Relaxed structures: RhSi2

In RhSi2, one Rh atom in 12 (site 2 of 2) was replaced by Co, Pd or Au. All runs used one cell of 36 atoms, in which the atoms and the lattice relaxed.

Co substituting for Rh (site 2 of 2) in RhSi2 (C2/m), 1 in 12, relaxed in PBEsol:
36
Lattice="0 -5.5608 -5.5596 -5.5057 2.7683 -5.5475 5.5057 2.7683 -5.5475" pbc="T T T"
Si 0.01 0.817 -14.713
Si -0.077 -0.894 -13.059
Si -2.682 -1.455 -12.546
Si 2.732 -1.397 -12.489
Si -0.022 1.935 -11.929
Rh 4.187 -2.784 -11.106
Rh -1.35 -0.016 -11.103
Rh 1.305 -0.016 -11.103
Si -0.022 -1.967 -10.277
Si -0.079 3.584 -10.223
Si -2.763 -1.416 -9.713
Si 2.756 -1.405 -9.726
Si -2.682 1.423 -9.66
Si 2.732 1.365 -9.717
Si -0.077 0.862 -9.147
Rh -1.321 -2.794 -8.319
Rh 1.352 -2.809 -8.345
Rh -4.154 0.009 -8.314
Rh 4.185 -0.007 -8.339
Co -1.302 2.764 -8.323
Rh 1.277 2.764 -8.323
Si 0.01 -0.849 -7.494
Si -2.673 1.435 -6.984
Si -2.75 -1.395 -6.933
Si 2.743 -1.384 -6.945
Si 2.761 1.399 -6.944
Si 0.02 -3.628 -6.39
Si -0.079 1.944 -6.423
Rh -1.318 -0.016 -5.553
Rh -4.152 2.746 -5.56
Rh 1.354 0.014 -5.539
Si 0.02 -1.941 -4.721
Si -2.745 1.361 -4.155
Si 2.833 1.325 -4.115
Si -0.012 0.829 -3.612
Si -0.012 -0.837 -1.94

Co substituting for Rh (site 2 of 2) in RhSi2 (C2/m), 1 in 12, relaxed in r2SCAN:
36
Lattice="0 -5.5635 -5.5655 -5.5292 2.7766 -5.5604 5.5292 2.7766 -5.5604" pbc="T T T"
Si 0.007 0.827 -14.739
Si -0.079 -0.885 -13.086
Si -2.688 -1.436 -12.574
Si 2.753 -1.378 -12.511
Si -0.018 1.95 -11.949
Rh 4.203 -2.784 -11.121
Rh -1.352 -0.007 -11.124
Rh 1.318 -0.007 -11.124
Si -0.018 -1.963 -10.3
Si -0.079 3.598 -10.244
Si -2.773 -1.415 -9.732
Si 2.764 -1.411 -9.742
Si -2.688 1.422 -9.674
Si 2.753 1.364 -9.737
Si -0.079 0.871 -9.163
Rh 1.359 -2.81 -8.357
Rh 4.201 -0.005 -8.35
Rh -1.328 -2.785 -8.338
Rh -4.17 0.02 -8.331
Co -1.304 2.775 -8.341
Rh 1.288 2.775 -8.341
Si 0.007 -0.841 -7.509
Si 2.756 -1.375 -6.956
Si 2.769 1.412 -6.957
Si -2.682 1.46 -6.999
Si -2.765 -1.38 -6.946
Si 0.003 -3.625 -6.399
Si -0.079 1.952 -6.439
Rh -1.326 -0.006 -5.567
Rh -4.168 2.763 -5.577
Rh 1.362 0.01 -5.545
Si 0.003 -1.942 -4.729
Si -2.76 1.361 -4.166
Si 2.847 1.314 -4.124
Si -0.019 0.83 -3.616
Si -0.019 -0.834 -1.946

Co substituting for Rh (site 2 of 2) in RhSi2 (C2/m), 1 in 12, relaxed in HSE06:
36
Lattice="0 -5.5387 -5.538 -5.5133 2.7578 -5.5265 5.5133 2.7578 -5.5265" pbc="T T T"
Si 0.004 0.81 -14.653
Si -0.085 -0.893 -13.01
Si -2.684 -1.443 -12.5
Si 2.739 -1.386 -12.441
Si -0.026 1.929 -11.878
Rh 4.195 -2.773 -11.064
Rh -1.35 -0.015 -11.061
Rh 1.312 -0.015 -11.061
Si -0.026 -1.96 -10.243
Si -0.087 3.57 -10.182
Si -2.764 -1.412 -9.675
Si 2.762 -1.403 -9.69
Si 2.739 1.355 -9.68
Si -2.684 1.413 -9.621
Si -0.085 0.862 -9.111
Rh -1.32 -2.78 -8.287
Rh 1.357 -2.798 -8.316
Rh -4.156 0.009 -8.279
Rh 4.193 -0.008 -8.308
Co -1.305 2.754 -8.292
Rh 1.285 2.754 -8.292
Si 0.004 -0.841 -7.469
Si -2.674 1.437 -6.956
Si -2.752 -1.386 -6.905
Si 2.75 -1.376 -6.92
Si 2.768 1.396 -6.918
Si 0.015 -3.611 -6.365
Si -0.087 1.938 -6.402
Rh -1.318 -0.016 -5.531
Rh 1.359 0.012 -5.521
Rh -4.154 2.738 -5.536
Si 0.015 -1.935 -4.704
Si 2.839 1.313 -4.101
Si -2.746 1.354 -4.139
Si -0.015 0.824 -3.597
Si -0.015 -0.832 -1.933

Pd substituting for Rh (site 2 of 2) in RhSi2 (C2/m), 1 in 12, relaxed in PBEsol:
36
Lattice="0 -5.5838 -5.586 -5.5307 2.7929 -5.5869 5.5307 2.7929 -5.5869" pbc="T T T"
Si -0.007 0.845 -14.809
Si 0.047 -0.82 -13.111
Si 2.775 -1.395 -12.569
Si -2.784 -1.343 -12.549
Si 0.005 1.953 -12.01
Rh -4.195 -2.769 -11.185
Rh -1.319 0.001 -11.173
Rh 1.355 0.001 -11.173
Si 0.005 -1.951 -10.337
Si 0.047 3.651 -10.349
Si -2.762 -1.407 -9.773
Si 2.769 -1.401 -9.773
Si -2.784 1.346 -9.798
Si 2.775 1.398 -9.777
Si 0.047 0.823 -9.235
Rh -1.337 -2.795 -8.387
Rh 1.333 -2.787 -8.381
Rh -4.197 -0.003 -8.379
Rh 4.194 0.004 -8.373
Pd -1.366 2.793 -8.38
Rh 1.308 2.793 -8.38
Si -0.007 -0.842 -7.538
Si -2.762 -1.39 -6.987
Si 2.769 -1.384 -6.987
Si -2.797 1.387 -6.957
Si 2.754 1.402 -6.984
Si -0.022 -3.632 -6.427
Si 0.047 1.936 -6.411
Rh -1.337 0.016 -5.599
Rh 1.335 -0.021 -5.575
Rh 4.194 2.777 -5.574
Si -0.022 -1.952 -4.745
Si -2.777 1.391 -4.189
Si 2.734 1.406 -4.216
Si -0.008 0.841 -3.634
Si -0.008 -0.84 -1.953

Pd substituting for Rh (site 2 of 2) in RhSi2 (C2/m), 1 in 12, relaxed in r2SCAN:
36
Lattice="0 -5.5892 -5.5956 -5.5518 2.802 -5.603 5.5518 2.802 -5.603" pbc="T T T"
Si -0.009 0.855 -14.843
Si 0.049 -0.808 -13.144
Si 2.787 -1.378 -12.6
Si -2.801 -1.323 -12.577
Si 0.003 1.968 -12.039
Rh -4.209 -2.767 -11.211
Rh -1.327 0.01 -11.201
Rh 1.363 0.01 -11.201
Si 0.003 -1.948 -10.363
Si 0.051 3.665 -10.38
Si -2.769 -1.413 -9.796
Si 2.779 -1.403 -9.795
Si -2.801 1.343 -9.825
Si 2.787 1.398 -9.802
Si 0.049 0.827 -9.258
Rh -1.344 -2.797 -8.406
Rh 1.341 -2.781 -8.4
Rh -4.211 -0.001 -8.399
Rh 4.208 0.015 -8.393
Pd -1.379 2.804 -8.403
Rh 1.311 2.804 -8.403
Si -0.009 -0.835 -7.559
Si -2.773 -1.38 -7.004
Si 2.783 -1.369 -7.003
Si -2.807 1.401 -6.975
Si 2.761 1.421 -7.002
Si -0.019 -3.632 -6.439
Si 0.051 1.944 -6.427
Rh -1.345 0.02 -5.614
Rh 1.342 -0.015 -5.588
Rh 4.207 2.787 -5.589
Si -0.019 -1.953 -4.757
Si -2.791 1.386 -4.202
Si 2.745 1.406 -4.228
Si -0.003 0.843 -3.641
Si -0.003 -0.838 -1.959

Pd substituting for Rh (site 2 of 2) in RhSi2 (C2/m), 1 in 12, relaxed in HSE06:
36
Lattice="0 -5.5633 -5.5665 -5.5331 2.7864 -5.5713 5.5331 2.7864 -5.5713" pbc="T T T"
Si -0.005 0.847 -14.762
Si 0.059 -0.807 -13.07
Si 2.781 -1.382 -12.53
Si -2.787 -1.326 -12.51
Si 0.01 1.954 -11.973
Rh -4.196 -2.752 -11.157
Rh -1.32 0.006 -11.139
Rh 1.361 0.006 -11.139
Si 0.01 -1.941 -10.306
Si 0.061 3.644 -10.322
Si -2.787 1.339 -9.769
Si -2.765 -1.4 -9.744
Si 2.766 -1.396 -9.739
Si 2.781 1.395 -9.749
Si 0.059 0.82 -9.209
Rh -1.343 -2.78 -8.364
Rh 1.333 -2.776 -8.35
Rh -4.2 0.003 -8.357
Pd -1.369 2.788 -8.356
Rh 1.31 2.788 -8.356
Rh 4.19 0.007 -8.343
Si -0.005 -0.834 -7.517
Si -2.767 -1.377 -6.969
Si 2.768 -1.373 -6.963
Si 2.751 1.403 -6.96
Si -2.802 1.389 -6.94
Si -0.03 -3.616 -6.404
Si 0.061 1.932 -6.39
Rh -1.342 0.023 -5.591
Rh 1.337 -0.022 -5.551
Rh 4.192 2.766 -5.55
Si -0.03 -1.944 -4.732
Si -2.782 1.387 -4.181
Si 2.731 1.401 -4.201
Si -0.015 0.838 -3.621
Si -0.015 -0.835 -1.948

Au substituting for Rh (site 2 of 2) in RhSi2 (C2/m), 1 in 12, relaxed in PBEsol:
36
Lattice="0 -5.6003 -5.6033 -5.533 2.8101 -5.6133 5.533 2.8101 -5.6133" pbc="T T T"
Si -0.017 0.864 -14.878
Si 0.096 -0.774 -13.156
Si 2.785 -1.396 -12.625
Si -2.831 -1.273 -12.556
Si 0.01 1.971 -12.062
Rh -4.195 -2.754 -11.231
Rh -1.303 0.013 -11.22
Rh 1.379 0.013 -11.22
Si 0.01 -1.944 -10.378
Si 0.092 3.692 -10.426
Si -2.831 1.3 -9.884
Si -2.749 -1.412 -9.804
Si 2.78 -1.387 -9.81
Si 2.785 1.422 -9.815
Si 0.096 0.801 -9.283
Rh -1.335 -2.805 -8.421
Rh 1.334 -2.771 -8.415
Rh -4.199 -0.012 -8.412
Rh 4.198 0.022 -8.405
Au -1.423 2.813 -8.418
Rh 1.284 2.813 -8.418
Si -0.017 -0.837 -7.562
Si -2.753 -1.396 -7.017
Si 2.784 -1.371 -7.022
Si 2.749 1.414 -7.024
Si -2.848 1.348 -6.941
Si -0.032 -3.637 -6.451
Si 0.092 1.934 -6.411
Rh -1.339 0.029 -5.62
Rh 1.338 -0.029 -5.595
Rh 4.194 2.787 -5.603
Si -0.032 -1.957 -4.762
Si 2.686 1.469 -4.282
Si -2.785 1.402 -4.199
Si -0.001 0.847 -3.646
Si -0.001 -0.84 -1.964

Au substituting for Rh (site 2 of 2) in RhSi2 (C2/m), 1 in 12, relaxed in r2SCAN:
36
Lattice="0 -5.6092 -5.6134 -5.5558 2.8173 -5.6261 5.5558 2.8173 -5.6261" pbc="T T T"
Si -0.018 0.868 -14.905
Si 0.1 -0.768 -13.185
Si 2.796 -1.383 -12.652
Si -2.85 -1.259 -12.578
Si 0.006 1.981 -12.086
Rh -4.21 -2.76 -11.255
Rh -1.313 0.017 -11.244
Rh 1.385 0.017 -11.244
Si 0.096 3.702 -10.452
Si 0.006 -1.947 -10.402
Si -2.85 1.293 -9.91
Si -2.76 -1.423 -9.826
Si 2.79 -1.394 -9.829
Si 2.796 1.417 -9.836
Si 0.1 0.802 -9.303
Rh -1.342 -2.811 -8.439
Rh 1.343 -2.771 -8.432
Rh -4.213 -0.013 -8.43
Rh 4.213 0.027 -8.422
Au -1.438 2.821 -8.437
Rh 1.286 2.821 -8.437
Si -0.018 -0.834 -7.582
Si -2.766 -1.389 -7.032
Si 2.796 -1.36 -7.036
Si -2.856 1.357 -6.958
Si 2.759 1.432 -7.038
Si -0.028 -3.64 -6.461
Si 0.096 1.941 -6.422
Rh -1.346 0.029 -5.634
Rh 1.346 -0.024 -5.606
Rh 4.21 2.797 -5.614
Si -0.028 -1.961 -4.774
Si 2.699 1.469 -4.29
Si -2.797 1.393 -4.21
Si 0.004 0.847 -3.651
Si 0.004 -0.839 -1.971

Au substituting for Rh (site 2 of 2) in RhSi2 (C2/m), 1 in 12, relaxed in HSE06:
36
Lattice="0 -5.586 -5.5858 -5.5366 2.8021 -5.5949 5.5366 2.8021 -5.5949" pbc="T T T"
Si -0.016 0.859 -14.828
Si 0.109 -0.769 -13.115
Si 2.79 -1.391 -12.583
Si -2.835 -1.262 -12.514
Si 0.013 1.968 -12.022
Rh -4.197 -2.747 -11.203
Rh -1.305 0.012 -11.184
Rh 1.382 0.012 -11.184
Si 0.107 3.682 -10.397
Si 0.013 -1.944 -10.346
Si -2.835 1.286 -9.853
Si -2.753 -1.414 -9.776
Si 2.778 -1.387 -9.775
Si 2.79 1.415 -9.784
Si 0.109 0.794 -9.253
Rh -1.341 -2.8 -8.399
Rh 1.335 -2.762 -8.383
Rh -4.202 -0.016 -8.39
Rh 4.195 0.022 -8.373
Au -1.425 2.805 -8.391
Rh 1.283 2.805 -8.391
Si -0.016 -0.834 -7.539
Si -2.758 -1.391 -6.998
Si 2.783 -1.364 -6.996
Si 2.748 1.413 -6.998
Si -2.856 1.342 -6.923
Si -0.036 -3.626 -6.428
Si 0.107 1.928 -6.385
Rh -1.344 0.033 -5.611
Rh 1.34 -0.031 -5.569
Rh 4.193 2.776 -5.576
Si -0.036 -1.953 -4.75
Si 2.681 1.466 -4.264
Si -2.789 1.395 -4.188
Si -0.005 0.842 -3.631
Si -0.005 -0.836 -1.96
